Relaxed structures: I4/mcm KN3(112) on P63/mmc WSe2(0001)

2 cells of KN3(112) on 10 of WSe2(0001), with [11-1] along [1-100]; the film is strained by +3.9% and −3.7% in the plane and +0.5% along its normal. The learned potential PET-MAD placed the film on the substrate, for up to three pairs of terminations. DFT then relaxed up to 6 Å on each side of the interface, with the rest of the substrate held and the rest of the film rigid, and the same atoms of each slab alone.

The interface (28 K, 84 N, 80 Se and 40 W atoms), relaxed in r2SCAN+rVV10:
232
Lattice="0 5.7146 0 -16.4966 0 0 0 0 57.6" pbc="T T F"
Se -14.841 0.946 7.258
Se -11.541 0.946 7.258
Se -8.242 0.946 7.258
Se -4.942 0.946 7.258
Se -1.643 0.946 7.258
Se -16.49 3.803 7.258
Se -13.191 3.803 7.258
Se -9.892 3.803 7.258
Se -6.592 3.803 7.258
Se -3.293 3.803 7.258
W -16.493 1.898 8.922
W -13.194 1.898 8.922
W -9.894 1.898 8.922
W -6.595 1.898 8.922
W -3.296 1.898 8.922
W -14.843 4.755 8.922
W -11.544 4.755 8.922
W -8.245 4.755 8.922
W -4.945 4.755 8.922
W -1.646 4.755 8.922
Se -14.843 0.945 10.582
Se -11.544 0.945 10.582
Se -8.245 0.945 10.582
Se -4.945 0.945 10.582
Se -1.646 0.945 10.582
Se -16.493 3.803 10.582
Se -13.193 3.803 10.582
Se -9.894 3.803 10.582
Se -6.595 3.803 10.582
Se -3.296 3.803 10.582
Se -13.197 1.905 13.898
Se -9.898 1.905 13.898
Se -6.599 1.905 13.898
Se -3.299 1.905 13.898
Se 0 1.905 13.898
Se -14.847 4.762 13.898
Se -11.548 4.762 13.898
Se -8.248 4.762 13.898
Se -4.949 4.762 13.898
Se -1.65 4.762 13.898
W -14.847 0.952 15.564
W -11.548 0.952 15.564
W -8.248 0.952 15.564
W -4.949 0.952 15.564
W -1.65 0.952 15.564
W -13.197 3.81 15.564
W -9.898 3.81 15.564
W -6.599 3.81 15.564
W -3.299 3.81 15.564
W 0 3.81 15.564
Se -13.197 1.905 17.23
Se -9.898 1.905 17.23
Se -6.599 1.905 17.23
Se -3.299 1.905 17.23
Se 0 1.905 17.23
Se -14.847 4.762 17.23
Se -11.548 4.762 17.23
Se -8.248 4.762 17.23
Se -4.949 4.762 17.23
Se -1.65 4.762 17.23
Se -14.847 0.952 20.44
Se -11.548 0.952 20.44
Se -8.248 0.952 20.44
Se -4.949 0.952 20.44
Se -1.65 0.952 20.44
Se -13.197 3.81 20.44
Se -9.898 3.81 20.44
Se -6.599 3.81 20.44
Se -3.299 3.81 20.44
Se 0 3.81 20.44
W -13.197 1.905 22.106
W -9.898 1.905 22.106
W -6.599 1.905 22.106
W -3.299 1.905 22.106
W 0 1.905 22.106
W -14.847 4.762 22.106
W -11.548 4.762 22.106
W -8.248 4.762 22.106
W -4.949 4.762 22.106
W -1.65 4.762 22.106
Se -14.847 0.952 23.772
Se -11.548 0.952 23.772
Se -8.248 0.952 23.772
Se -4.949 0.952 23.772
Se -1.65 0.952 23.772
Se -13.197 3.81 23.772
Se -9.898 3.81 23.772
Se -6.599 3.81 23.772
Se -3.299 3.81 23.772
Se 0 3.81 23.772
Se -0.002 1.911 27.048
Se -14.843 4.774 27.048
Se -13.192 1.912 27.059
Se -9.893 1.91 27.074
Se -6.602 1.911 27.08
Se -3.307 1.912 27.069
Se -11.541 4.769 27.067
Se -8.247 4.77 27.082
Se -4.955 4.769 27.076
Se -1.658 4.775 27.053
W -14.848 0.963 28.72
W -11.549 0.959 28.734
W -4.95 0.959 28.744
W -1.647 0.962 28.726
W -13.202 3.818 28.722
W -9.899 3.815 28.741
W -6.599 3.815 28.747
W -3.295 3.82 28.731
W 0 3.822 28.706
W -8.25 0.96 28.75
Se -16.493 1.926 30.374
Se -13.203 1.915 30.393
Se -9.908 1.906 30.402
Se -6.596 1.905 30.409
Se -3.293 1.915 30.398
Se -14.857 4.773 30.384
Se -11.561 4.766 30.399
Se -8.252 4.768 30.419
Se -4.939 4.765 30.409
Se -1.636 4.773 30.391
N -8.355 1.479 33.253
N -0.138 1.292 33.449
N -3.08 0.138 33.506
N -13.682 0.19 33.57
N -12.514 0.341 33.591
N -4.241 0.316 33.586
N -11.345 0.491 33.604
K -14.566 3.037 33.616
K -2.2 3.022 33.612
K -10.407 3.232 33.601
K -6.334 3.257 33.621
N -5.404 0.492 33.656
N -0.137 0.191 33.834
N -8.369 0.429 33.761
N -0.135 4.797 34.241
N -8.382 5.082 34.281
N -12.495 3.522 35.516
N -4.264 3.526 35.531
N -12.475 2.595 36.243
K -2.225 5.401 36.225
K -10.484 5.459 36.243
N -9.545 2.63 36.307
N -4.237 2.595 36.251
N -1.298 2.571 36.33
N -0.124 2.594 36.341
N -8.371 2.659 36.324
N -7.193 2.685 36.34
K -14.582 5.458 36.261
K -6.328 5.525 36.286
N -15.444 2.615 36.35
N -12.461 1.673 36.967
N -4.211 1.667 36.969
N -8.539 0.022 38.181
N -0.29 0.022 38.181
K -14.555 2.076 38.947
K -6.307 2.076 38.947
N -11.342 4.497 38.939
N -3.094 4.497 38.939
K -10.34 2.015 39.028
K -2.092 2.015 39.028
N -12.447 4.896 38.984
N -8.326 4.905 38.986
N -4.198 4.896 38.984
N -0.077 4.905 38.986
N -13.551 5.297 39.028
N -5.303 5.297 39.028
N -16.361 4.072 39.791
N -8.113 4.072 39.791
N -12.663 2.273 40.884
N -4.415 2.273 40.884
N -15.466 1.033 41.641
N -7.218 1.033 41.641
K -10.431 4.327 41.649
K -2.182 4.327 41.649
N -12.45 1.441 41.689
N -8.322 1.433 41.687
N -4.202 1.441 41.689
N -0.074 1.433 41.687
N -9.427 1.833 41.731
N -1.179 1.833 41.731
K -14.464 4.266 41.731
K -6.216 4.266 41.731
N -12.237 0.609 42.493
N -3.989 0.609 42.493
N -8.539 4.524 43.587
N -0.29 4.524 43.587
N -11.342 3.284 44.344
N -3.094 3.284 44.344
K -10.34 0.803 44.434
K -2.092 0.803 44.434
K -14.555 0.863 44.352
K -6.307 0.863 44.352
N -12.447 3.684 44.39
N -8.326 3.692 44.392
N -4.198 3.684 44.39
N -0.077 3.692 44.392
N -13.551 4.084 44.434
N -5.303 4.084 44.434
N -16.361 2.86 45.196
N -8.113 2.86 45.196
N -12.437 1.23 46.455
N -4.189 1.23 46.455
N -15.351 0.339 47.13
N -9.451 0.262 47.075
N -8.275 0.299 47.108
N -7.103 0.339 47.13
N -1.202 0.262 47.075
N -0.027 0.299 47.108
K -10.32 3.135 47.109
K -2.071 3.135 47.109
N -12.423 0.327 47.201
N -4.175 0.327 47.201
K -14.425 3.208 47.167
K -6.176 3.208 47.167
N -12.407 5.134 47.951
N -4.159 5.134 47.951
N -8.271 3.609 49.166
N -0.023 3.609 49.166
N -11.22 2.571 49.735
N -8.276 2.574 49.735
N -2.972 2.571 49.735
N -0.027 2.574 49.735
N -12.395 2.603 49.794
N -4.146 2.603 49.794
K -14.527 5.501 49.82
K -10.271 5.479 49.771
K -6.279 5.501 49.82
K -2.022 5.479 49.771
N -13.569 2.635 49.858
N -5.321 2.635 49.858
N -8.283 1.55 50.292
N -0.035 1.55 50.292

The strained slab of I4/mcm KN3(112) alone (28 K and 84 N atoms), relaxed in r2SCAN+rVV10:
112
Lattice="0 5.7146 0 -16.4966 0 0 0 0 30.24" pbc="T T F"
N -8.382 1.39 6.534
N -0.134 1.39 6.535
N -12.517 0.342 7.029
N -11.339 0.329 6.995
N -4.269 0.342 7.029
N -3.091 0.33 6.995
K -10.403 3.144 7.001
K -2.155 3.144 7.001
K -14.624 3.164 7.032
K -6.376 3.164 7.032
N -13.694 0.354 7.06
N -8.389 0.363 7.087
N -5.446 0.354 7.06
N -0.14 0.363 7.087
N -8.395 5.038 7.652
N -0.146 5.038 7.652
N -12.51 3.507 8.889
N -4.262 3.507 8.889
N -12.488 2.596 9.635
N -4.24 2.596 9.635
K -10.489 5.438 9.648
K -2.24 5.438 9.648
N -9.556 2.602 9.697
N -8.382 2.631 9.718
N -1.308 2.602 9.698
N -0.134 2.632 9.718
N -15.453 2.661 9.739
N -7.204 2.661 9.739
K -14.591 5.506 9.691
K -6.343 5.506 9.691
N -12.471 1.69 10.38
N -4.222 1.69 10.38
N -8.551 0.062 11.608
N -0.303 0.062 11.608
K -14.568 2.116 12.373
K -6.319 2.116 12.373
N -11.355 4.537 12.365
N -3.106 4.537 12.365
N -12.459 4.936 12.41
N -8.338 4.945 12.413
N -4.211 4.936 12.41
N -0.09 4.945 12.413
K -10.353 2.055 12.454
K -2.104 2.055 12.454
N -13.564 5.337 12.454
N -5.316 5.337 12.454
N -16.374 4.113 13.217
N -8.126 4.113 13.217
N -12.676 2.313 14.31
N -4.427 2.313 14.31
N -15.479 1.073 15.068
N -7.231 1.073 15.068
N -12.463 1.481 15.115
N -8.335 1.473 15.113
N -4.214 1.481 15.115
N -0.087 1.473 15.113
K -10.444 4.367 15.076
K -2.195 4.367 15.076
N -9.44 1.873 15.157
N -1.191 1.873 15.157
K -14.477 4.306 15.157
K -6.229 4.306 15.157
N -12.25 0.649 15.92
N -4.002 0.649 15.92
N -8.551 4.564 17.013
N -0.303 4.564 17.013
K -14.568 0.903 17.778
K -6.319 0.903 17.778
N -11.355 3.324 17.77
N -3.106 3.324 17.77
N -12.459 3.724 17.816
N -8.338 3.732 17.818
N -4.211 3.724 17.816
N -0.09 3.732 17.818
K -10.353 0.843 17.86
K -2.104 0.843 17.86
N -13.564 4.124 17.86
N -5.316 4.124 17.86
N -16.374 2.9 18.622
N -8.126 2.9 18.622
N -12.45 1.27 19.881
N -4.202 1.27 19.881
N -9.464 0.302 20.501
N -8.288 0.339 20.534
N -1.215 0.302 20.501
N -0.04 0.339 20.534
K -10.333 3.176 20.535
K -2.084 3.176 20.535
N -15.364 0.379 20.556
N -12.436 0.367 20.628
N -7.116 0.379 20.556
N -4.188 0.367 20.628
K -14.437 3.248 20.593
K -6.189 3.248 20.593
N -12.42 5.174 21.377
N -4.172 5.174 21.377
N -8.284 3.649 22.592
N -0.036 3.649 22.592
N -12.408 2.643 23.22
N -11.233 2.611 23.161
N -8.288 2.614 23.161
N -4.159 2.643 23.22
N -2.985 2.611 23.161
N -0.04 2.614 23.161
K -14.54 5.541 23.246
K -10.283 5.52 23.197
K -6.292 5.541 23.246
K -2.035 5.52 23.197
N -13.582 2.676 23.284
N -5.334 2.676 23.284
N -8.296 1.591 23.718
N -0.047 1.591 23.718
